Relaxed structures from a DFT study of Ba on Ta's site in Ta2O5 (C2/c)

They can include metastable forms and reference structures, such as a clean host or a free molecule. Learned potentials proposed many of the starting structures, and made any amorphous part.

A periodic cell (BaO50Ta19, charge -2, net moment 1 μB), relaxed in DD-RSH-CAM:
70
Lattice="6.4114 -7.3006 0.0282 -7.7548 -2.4335 5.341 -5.068 -7.3006 -5.3974" pbc="T T T"
Ta -0.847 -13.442 -4.106
Ta -3.621 -10.921 -3.983
O -5.839 -7.149 -3.987
O -1.742 -10.102 -3.382
O -1.912 -14.922 -3.263
O -4.229 -9.431 -2.842
O 1.929 -11.598 -2.732
O -7.179 -9.948 -2.595
O -0.824 -7.568 -2.588
O -0.769 -12.41 -2.54
O -3.26 -11.769 -2.106
O 3.176 -9.343 -1.968
O -3.267 -6.987 -1.812
Ta -1.374 -10.929 -1.469
O -6.086 -12.556 -1.371
Ta -7.863 -8.494 -1.443
Ta -1.518 -6.084 -1.447
Ta -4.293 -13.199 -1.282
Ta -4.275 -8.504 -1.255
O -6.076 -7.873 -1.291
O 0.322 -5.468 -1.284
O -5.055 -14.922 -1.158
Ta 2.134 -10.88 -1.178
O 0.314 -10.185 -1.178
Ta 2.087 -6.054 -1.233
O -8.803 -11.954 -0.781
O -2.438 -9.394 -0.681
O 3.916 -6.962 -0.672
O -2.498 -14.277 -0.621
O -2.477 -4.521 -0.64
O 1.444 -2.783 -0.199
O -4.873 -10.036 -0.105
O 1.491 -7.591 -0.088
O -4.926 -5.12 -0.109
O -7.748 -14.434 0.104
O -1.54 -11.892 0.077
O -7.851 -9.483 0.087
O -1.427 -7.044 0.149
O -1.477 -2.22 0.072
O -10.188 -10.383 0.493
O -4.051 -12.636 0.648
O -3.956 -7.67 0.688
O 2.388 -5.185 0.651
O -3.933 -2.72 0.776
Ba -11.529 -8.416 1.047
Ta -8.522 -10.973 1.214
Ta -2.101 -8.533 1.204
Ta -8.477 -6.084 1.245
O -6.705 -11.637 1.288
O -6.709 -6.737 1.321
Ta -2.118 -3.651 1.28
O -0.338 -9.189 1.441
Ta -4.914 -6.099 1.42
O -0.329 -4.28 1.373
Ta -4.971 -10.947 1.474
Ta 1.438 -8.506 1.487
O -3.121 -10.055 2.017
O -3.083 -5.213 1.999
O -9.333 -7.509 2.148
O -5.658 -9.485 2.548
O 0.796 -6.858 2.46
O -5.567 -4.637 2.514
O -8.503 -5.004 2.725
O -2.18 -7.558 2.754
O -4.624 -6.993 3.36
O -4.607 -2.123 3.368
Ta -2.761 -10.901 3.958
Ta -2.71 -6.132 3.956
Ta -5.589 -3.695 4.097
O -7.366 -2.991 4.082

A periodic cell (BaO50Ta19, charge -3), relaxed in DD-RSH-CAM:
70
Lattice="6.4114 -7.3006 0.0282 -7.7548 -2.4335 5.341 -5.068 -7.3006 -5.3974" pbc="T T T"
O 0.3 -14.611 -4.68
Ta -1.011 -13.39 -4.213
Ta -3.635 -10.909 -3.882
Ba -4.089 -6.301 -3.858
O -1.724 -10.085 -3.363
O -1.891 -14.907 -3.273
O 2.136 -11.439 -2.769
O -4.222 -9.399 -2.784
O -0.654 -12.491 -2.618
O -7.182 -9.946 -2.581
O -0.826 -7.554 -2.549
O -3.184 -11.788 -2.076
O 3.168 -9.236 -1.843
O -3.249 -7.068 -1.633
O -6.08 -12.631 -1.352
Ta -1.41 -11.028 -1.437
Ta -7.861 -8.477 -1.412
Ta -1.54 -6.095 -1.373
O -6.033 -7.861 -1.346
Ta 2.005 -6.029 -1.332
Ta -4.321 -13.456 -1.206
O 0.307 -10.241 -1.215
O 0.242 -5.394 -1.223
Ta 2.124 -10.85 -1.131
Ta -4.286 -8.594 -1.104
O 3.714 -6.861 -0.796
O -8.784 -11.901 -0.745
O -2.426 -14.27 -0.619
O -2.416 -9.472 -0.596
O -2.516 -4.561 -0.593
O -4.988 -14.907 -0.53
O 1.422 -7.562 -0.112
O -4.947 -5.127 -0.116
O 1.485 -2.711 -0.082
O -4.883 -10.062 -0.01
O -7.843 -14.38 0.113
O -1.44 -11.957 0.107
O -7.789 -9.477 0.098
O -1.449 -2.341 0.054
O -1.425 -7.059 0.228
O -10.15 -10.269 0.512
O -3.944 -12.532 0.71
O 2.365 -5.186 0.655
O -3.97 -7.686 0.774
O -3.92 -2.695 0.781
Ta -8.519 -10.957 1.249
O -6.699 -11.633 1.333
Ta -2.092 -8.558 1.284
Ta -2.129 -3.657 1.305
O -6.739 -6.719 1.405
Ta -8.558 -6.051 1.385
Ta -4.968 -6.084 1.445
O -0.329 -4.277 1.443
O -0.331 -9.219 1.452
Ta 1.408 -8.434 1.485
Ta -4.942 -11.038 1.577
O -3.084 -5.232 2.027
O -3.128 -10.036 2.123
O -9.395 -7.535 2.186
O -5.748 -9.454 2.489
O 0.804 -6.903 2.473
O -5.526 -4.606 2.55
O -2.138 -7.593 2.846
O -8.552 -4.965 2.817
O -4.669 -6.961 3.358
O -4.595 -2.078 3.385
Ta -2.717 -6.093 3.955
O -7.318 -2.983 4.006
Ta -5.561 -3.643 4.137
Ta -2.763 -10.752 4.17
